Relaxed structures: Pnnm PtO2(100) on Fd-3m Si(110)

3 cells of PtO2(100) on 2 of Si(110), with [01-1] along [001]; the film is strained by −0.6% and −2.0% in the plane and +1.9% along its normal. The learned potential PET-MAD placed the film on the substrate, for up to three pairs of terminations. DFT then relaxed up to 6 Å on each side of the interface, with the rest of the substrate held and the rest of the film rigid, and the same atoms of each slab alone.

The interface (4 H, 60 O, 30 Pt and 48 Si atoms), relaxed in r2SCAN+rVV10:
142
Lattice="0 5.431 0 -7.6806 0 0 0 0 60.48" pbc="T T F"
H -7.673 2.223 7.29
H -3.832 2.223 7.29
H -5.749 4.58 7.29
H -1.909 4.58 7.29
Si -5.753 0.02 8.505
Si -1.913 0.02 8.505
Si -7.672 1.355 8.507
Si -3.832 1.355 8.507
Si -7.675 2.723 10.406
Si -3.835 2.723 10.406
Si -5.754 4.077 10.405
Si -1.914 4.077 10.405
Si -5.758 0.004 12.32
Si -1.918 0.004 12.32
Si -7.677 1.359 12.318
Si -3.836 1.359 12.318
Si -3.84 2.716 14.233
Si 0 2.716 14.233
Si -5.76 4.073 14.233
Si -1.92 4.073 14.233
Si -5.76 0 16.153
Si -1.92 0 16.153
Si -3.84 1.358 16.153
Si 0 1.358 16.153
Si -3.84 2.716 18.073
Si 0 2.716 18.073
Si -5.76 4.073 18.073
Si -1.92 4.073 18.073
Si -5.76 0 19.994
Si -1.92 0 19.994
Si -3.84 1.358 19.994
Si 0 1.358 19.994
Si -3.84 2.716 21.914
Si 0 2.716 21.914
Si -5.76 4.073 21.914
Si -1.92 4.073 21.914
Si -5.76 0 23.834
Si -1.92 0 23.834
Si -3.84 1.358 23.834
Si 0 1.358 23.834
Si -7.656 2.727 25.747
Si -3.863 2.743 25.724
Si -1.901 4.028 25.726
Si -5.771 4.135 25.806
Si -3.725 1.265 27.514
Si -1.853 5.388 27.62
Si -0.043 1.427 27.692
Si -5.804 0.085 27.755
O -5.051 2.885 29.201
Si -3.465 2.59 29.445
Si -6.096 4.084 29.634
Si -0.372 2.713 29.654
Si -1.82 4.494 29.792
O -0.754 5.366 30.778
O -3.224 1.796 30.865
Pt -1.276 1.71 31.603
Pt -6.326 5.196 31.569
Pt -3.889 3.65 31.727
O -7.11 1.644 32.3
O -1.931 3.464 32.326
O -4.512 5.401 32.26
O -2.1 0.663 33.291
O -4.685 2.547 33.323
O -7.233 4.278 33.367
Pt -3.966 0.781 34.011
Pt -6.563 2.546 34.015
Pt -1.409 4.36 34.03
O -5.871 0.761 34.645
O -0.78 2.558 34.657
O -3.339 4.414 34.652
O -3.333 1.678 35.65
O -5.904 3.477 35.654
O -0.774 5.294 35.655
Pt -1.434 1.644 36.29
Pt -4 3.461 36.281
Pt -6.551 5.265 36.281
O -7.221 1.611 36.933
O -2.1 3.421 36.933
O -4.66 5.232 36.933
O -2.098 0.709 37.918
O -4.658 2.519 37.918
O -7.219 4.33 37.918
Pt -3.998 0.74 38.572
Pt -6.558 2.55 38.572
Pt -1.437 4.361 38.572
O -5.9 0.767 39.223
O -0.779 2.577 39.223
O -3.34 4.388 39.223
O -3.34 1.673 40.214
O -5.9 3.483 40.214
O -0.78 5.294 40.214
Pt -1.439 1.644 40.865
Pt -3.999 3.454 40.865
Pt -6.559 5.264 40.865
O -7.221 1.611 41.523
O -2.1 3.421 41.523
O -4.66 5.232 41.523
O -2.098 0.709 42.507
O -4.658 2.519 42.507
O -7.219 4.33 42.507
Pt -3.998 0.74 43.161
Pt -6.558 2.55 43.161
Pt -1.437 4.361 43.161
O -5.9 0.767 43.812
O -0.779 2.577 43.812
O -3.34 4.388 43.812
O -3.34 1.673 44.803
O -5.9 3.483 44.803
O -0.78 5.294 44.803
Pt -1.439 1.644 45.454
Pt -3.999 3.454 45.454
Pt -6.559 5.264 45.454
O -7.221 1.611 46.112
O -2.1 3.421 46.112
O -4.66 5.232 46.112
O -2.098 0.709 47.096
O -4.658 2.519 47.096
O -7.219 4.33 47.096
Pt -3.998 0.74 47.75
Pt -6.558 2.55 47.75
Pt -1.437 4.361 47.75
O -5.892 0.775 48.414
O -0.772 2.586 48.414
O -3.332 4.396 48.414
O -3.336 1.679 49.376
O -5.896 3.489 49.376
O -0.775 5.3 49.376
Pt -1.439 1.646 50.049
Pt -3.999 3.456 50.049
Pt -6.56 5.267 50.049
O -7.208 1.633 50.706
O -2.088 3.443 50.706
O -4.648 5.254 50.706
O -2.091 0.736 51.687
O -4.651 2.547 51.687
O -7.211 4.357 51.687
Pt -4.002 0.75 52.331
Pt -6.562 2.561 52.331
Pt -1.442 4.371 52.331
O -5.753 0.986 53.193
O -0.633 2.796 53.193
O -3.193 4.606 53.193

The strained slab of Pnnm PtO2(100) alone (60 O and 30 Pt atoms), relaxed in r2SCAN+rVV10:
90
Lattice="0 5.431 0 -7.6806 0 0 0 0 35.84" pbc="T T F"
O -0.572 0.156 6.691
O -3.132 1.966 6.691
O -5.693 3.776 6.691
Pt -1.421 1.671 7.613
Pt -3.981 3.481 7.613
Pt -6.542 5.292 7.613
O -7.193 1.653 8.268
O -2.072 3.463 8.268
O -4.632 5.274 8.268
O -2.08 0.733 9.253
O -4.64 2.543 9.253
O -7.2 4.354 9.254
Pt -3.981 0.76 9.9
Pt -6.541 2.571 9.9
Pt -1.421 4.381 9.9
O -5.869 0.805 10.568
O -0.749 2.615 10.568
O -3.309 4.426 10.568
O -3.314 1.704 11.539
O -5.874 3.514 11.539
O -0.754 5.324 11.539
Pt -1.419 1.667 12.191
Pt -3.979 3.478 12.191
Pt -6.539 5.288 12.191
O -7.203 1.635 12.837
O -2.082 3.445 12.837
O -4.642 5.255 12.837
O -2.08 0.732 13.821
O -4.641 2.543 13.821
O -7.201 4.353 13.821
Pt -3.98 0.763 14.476
Pt -6.54 2.574 14.476
Pt -1.419 4.384 14.476
O -5.882 0.79 15.127
O -0.762 2.601 15.127
O -3.322 4.411 15.127
O -3.322 1.696 16.117
O -5.882 3.507 16.117
O -0.762 5.317 16.117
Pt -1.421 1.667 16.768
Pt -3.981 3.478 16.768
Pt -6.542 5.288 16.768
O -7.203 1.635 17.426
O -2.082 3.445 17.426
O -4.642 5.255 17.426
O -2.08 0.732 18.411
O -4.641 2.543 18.411
O -7.201 4.353 18.411
Pt -3.98 0.763 19.065
Pt -6.54 2.574 19.065
Pt -1.419 4.384 19.065
O -5.882 0.79 19.716
O -0.762 2.601 19.716
O -3.322 4.411 19.716
O -3.322 1.696 20.707
O -5.882 3.507 20.707
O -0.762 5.317 20.707
Pt -1.421 1.667 21.358
Pt -3.981 3.478 21.358
Pt -6.542 5.288 21.358
O -7.203 1.635 22.015
O -2.082 3.445 22.015
O -4.642 5.255 22.015
O -2.08 0.732 23
O -4.641 2.543 23
O -7.201 4.353 23
Pt -3.98 0.763 23.654
Pt -6.54 2.574 23.654
Pt -1.419 4.384 23.654
O -5.874 0.799 24.318
O -0.754 2.609 24.318
O -3.314 4.42 24.318
O -3.318 1.702 25.28
O -5.878 3.513 25.28
O -0.757 5.323 25.28
Pt -1.421 1.669 25.953
Pt -3.982 3.48 25.953
Pt -6.542 5.29 25.953
O -7.19 1.657 26.61
O -2.07 3.467 26.61
O -4.63 5.277 26.61
O -2.073 0.76 27.591
O -4.633 2.57 27.591
O -7.193 4.38 27.591
Pt -3.984 0.774 28.235
Pt -6.544 2.584 28.235
Pt -1.424 4.394 28.235
O -5.735 1.009 29.097
O -0.615 2.819 29.097
O -3.175 4.63 29.097
